Relaxed structures: P4/nmm BaHfN2(001) on I4mm Pb2ZrTiO6(110) [perovskite (100)]

2 cells of BaHfN2(001) on 1 of Pb2ZrTiO6(110), with [1-10] along [1-11]; the film is strained by +0.5% and −2.5% in the plane and +1.4% along its normal. The learned potential PET-MAD placed the film on the substrate, for up to three pairs of terminations. DFT then relaxed up to 6 Å on each side of the interface, with the rest of the substrate held and the rest of the film rigid, and the same atoms of each slab alone.

The interface (12 Ba, 12 Hf, 24 N, 30 O, 10 Pb, 5 Ti and 5 Zr atoms), relaxed in r2SCAN+rVV10:
98
Lattice="5.7721 0 0 -0.1768 5.7694 0 0 0 56" pbc="T T F"
Pb 1.295 1.424 6.535
O 4.802 1.561 6.506
O 1.714 3.699 6.636
Pb 4.099 3.858 6.605
O -0.028 5.157 8.397
O 2.815 5.531 8.424
Zr 4.496 1.129 8.501
Ti 1.473 4.09 8.457
O 0.628 2.261 8.601
O 3.434 2.858 8.556
O 1.745 3.916 10.468
O 4.719 1.111 10.589
Pb 1.432 1.33 10.614
Pb 4.185 4.093 10.561
Ti 4.495 1.239 12.547
O 0.276 2.449 12.547
O 3.178 2.515 12.547
Zr 1.508 4.136 12.547
O 3.156 5.418 12.547
O 0.105 5.496 12.547
O 4.691 1.049 14.497
Pb 1.448 1.395 14.556
O 1.716 3.934 14.615
Pb 4.246 4.279 14.556
Zr 4.482 1.251 16.566
O 0.358 2.534 16.566
O 3.08 2.611 16.566
Ti 1.52 4.124 16.566
O 3.074 5.334 16.566
O 0.204 5.4 16.566
O 1.716 3.934 18.516
O 4.691 1.049 18.634
Pb 1.448 1.395 18.575
Pb 4.246 4.279 18.575
Ti 4.498 1.238 20.585
O 0.29 2.438 20.578
O 3.192 2.517 20.582
Zr 1.499 4.144 20.592
O 3.153 5.419 20.579
O 0.094 5.487 20.579
O 4.69 1.05 22.519
Pb 1.469 1.439 22.548
Pb 4.208 4.264 22.54
O 1.752 3.896 22.643
Zr 4.539 1.196 24.612
O 0.327 2.575 24.597
O 0.207 5.398 24.636
O 3.032 5.364 24.596
O 3.094 2.595 24.657
Ti 1.557 4.09 24.707
Ba 1.693 1.166 26.486
Ba 4.483 4.042 26.484
N 1.61 4.037 26.747
N 4.603 1.134 26.81
Hf 1.611 4.037 28.743
Hf 4.589 1.148 28.772
N 3.096 2.596 29.426
N 0.129 5.473 29.44
N 0.219 2.597 29.559
N 3.007 5.471 29.559
Hf 1.702 1.151 30.222
Hf 4.498 4.034 30.222
N 1.701 1.149 32.202
N 4.498 4.034 32.202
Ba 4.588 1.151 32.443
Ba 1.613 4.036 32.443
Ba 1.701 1.151 34.991
Ba 4.499 4.036 34.991
N 4.585 1.148 35.233
N 1.611 4.033 35.233
Hf 4.586 1.149 37.219
Hf 1.612 4.034 37.219
N 3.1 2.591 37.884
N 0.125 5.476 37.884
N 0.213 2.592 38.021
N 3.011 5.477 38.021
Hf 1.7 1.15 38.686
Hf 4.498 4.035 38.686
N 1.701 1.149 40.671
N 4.498 4.034 40.671
Ba 4.588 1.151 40.913
Ba 1.613 4.036 40.913
Ba 1.701 1.151 43.461
Ba 4.499 4.036 43.461
N 4.585 1.148 43.703
N 1.611 4.033 43.703
Hf 4.588 1.148 45.687
Hf 1.613 4.032 45.687
N 3.1 2.588 46.338
N 0.126 5.473 46.338
N 0.215 2.589 46.49
N 3.013 5.474 46.49
Hf 1.701 1.146 47.155
Hf 4.498 4.031 47.155
N 1.697 1.137 49.124
N 4.495 4.022 49.124
Ba 4.593 1.15 49.503
Ba 1.619 4.035 49.503

The strained slab of P4/nmm BaHfN2(001) alone (12 Ba, 12 Hf and 24 N atoms), relaxed in r2SCAN+rVV10:
48
Lattice="5.7721 0 0 -0.1768 5.7694 0 0 0 38.4" pbc="T T F"
Ba 1.697 1.146 7.731
Ba 4.495 4.028 7.731
N 4.588 1.161 8.043
N 1.614 4.042 8.043
Hf 4.586 1.155 10.012
Hf 1.612 4.039 10.012
N 3.099 2.597 10.677
N 0.125 5.482 10.676
N 0.213 2.597 10.815
N 3.01 5.482 10.814
Hf 1.7 1.155 11.474
Hf 4.498 4.04 11.474
N 1.699 1.154 13.453
N 4.496 4.039 13.453
Ba 4.586 1.156 13.694
Ba 1.611 4.041 13.694
Ba 1.699 1.156 16.242
Ba 4.497 4.041 16.242
N 4.584 1.153 16.485
N 1.609 4.038 16.485
Hf 4.584 1.154 18.471
Hf 1.61 4.039 18.471
N 3.098 2.596 19.136
N 0.123 5.48 19.136
N 0.211 2.597 19.272
N 3.009 5.482 19.272
Hf 1.698 1.155 19.937
Hf 4.496 4.04 19.937
N 1.699 1.154 21.923
N 4.496 4.039 21.923
Ba 4.586 1.156 22.164
Ba 1.611 4.041 22.164
Ba 1.699 1.156 24.712
Ba 4.497 4.041 24.712
N 4.584 1.153 24.954
N 1.609 4.038 24.954
Hf 4.586 1.152 26.938
Hf 1.611 4.037 26.938
N 3.098 2.593 27.589
N 0.124 5.478 27.589
N 0.213 2.594 27.742
N 3.011 5.478 27.742
Hf 1.699 1.151 28.406
Hf 4.497 4.036 28.406
N 1.695 1.142 30.375
N 4.493 4.027 30.375
Ba 4.591 1.155 30.755
Ba 1.617 4.039 30.755
